Relaxed point defects in B14C12N13 (P-3)

Each is one defect in a periodic cell, named by the atoms that it adds and removes. Nearby atoms may have rearranged, and its site needn't be the most stable one. Unless it was free, the lattice is the bulk crystal's, which may come from another functional.

One N vacancy (B28C24N25, net moment 0.3 μB), relaxed in r2SCAN:
77
Lattice="4.5009 7.7959 0 4.5009 -7.7959 0 0 -15.5917 -10.5558" pbc="T T T"
C 5.077 -21.994 -10.499
C 4.03 -21.023 -10.496
C 4.36 -19.62 -10.477
C 5.722 -19.256 -10.455
C 1.977 -18.933 -10.501
C 3.338 -18.568 -10.486
C 7.555 -17.391 -10.455
C 3.668 -17.165 -10.478
C 5.023 -16.737 -10.454
C 1.247 -16.581 -10.5
C 2.622 -16.194 -10.497
C 7.861 -16.003 -10.478
C 0.223 -15.583 -10.497
C 5.389 -15.375 -10.477
C 6.811 -15.016 -10.485
C 2.975 -14.809 -10.499
C 4.339 -14.388 -10.496
C 1.951 -13.811 -10.497
C 7.176 -13.655 -10.5
C 4.646 -13.001 -10.501
B 6.1 -12.598 -10.508
C 2.269 -12.42 -10.478
C 3.65 -12.004 -10.486
C 4.05 -10.592 -10.478
C 5.43 -10.177 -10.497
B 6.1 -17.795 -10.434
B 4.734 -17.399 -7.088
N 4.397 -16.018 -7.064
B 2.988 -15.605 -7.061
B 5.402 -14.985 -7.074
N 2.645 -14.196 -7.052
N 5.057 -13.59 -7.056
B 3.669 -13.188 -7.066
N 7.488 -13.006 -7.055
B 6.104 -12.596 -7.067
N 3.313 -11.763 -7.071
B 1.946 -11.38 -7.088
N 5.766 -11.193 -7.055
B 4.385 -10.794 -7.074
N 8.221 -10.596 -7.07
B 6.808 -10.192 -7.066
N 3.994 -9.407 -7.064
B 2.629 -9.009 -7.088
N 6.447 -8.801 -7.052
B 5.056 -8.394 -7.06
N 2.276 -7.634 -7.07
N 4.717 -6.995 -7.052
B 3.332 -6.612 -7.066
B 5.766 -5.994 -7.06
N 5.42 -4.568 -7.064
B 4.022 -4.213 -7.074
N 4.384 -10.795 -3.572
B 4.038 -9.396 -3.561
N 2.653 -8.996 -3.575
B 6.462 -8.796 -3.56
N 5.077 -8.397 -3.571
N 7.501 -7.797 -3.571
B 2.307 -7.596 -3.559
B 4.73 -6.997 -3.56
N 3.346 -6.597 -3.57
B 7.154 -6.397 -3.56
N 5.769 -5.997 -3.571
B 0.576 -5.797 -3.558
N 8.193 -5.398 -3.571
B 2.999 -5.198 -3.558
N 1.615 -4.798 -3.571
B 5.423 -4.598 -3.561
N 4.038 -4.199 -3.572
B 7.847 -3.999 -3.56
N 6.462 -3.599 -3.576
B 1.269 -3.399 -3.558
B 3.692 -2.799 -3.56
N 2.307 -2.399 -3.57
B 6.116 -2.2 -3.561
N 4.731 -1.8 -3.575
B 4.385 -0.4 -3.56
N 5.423 0.599 -3.571
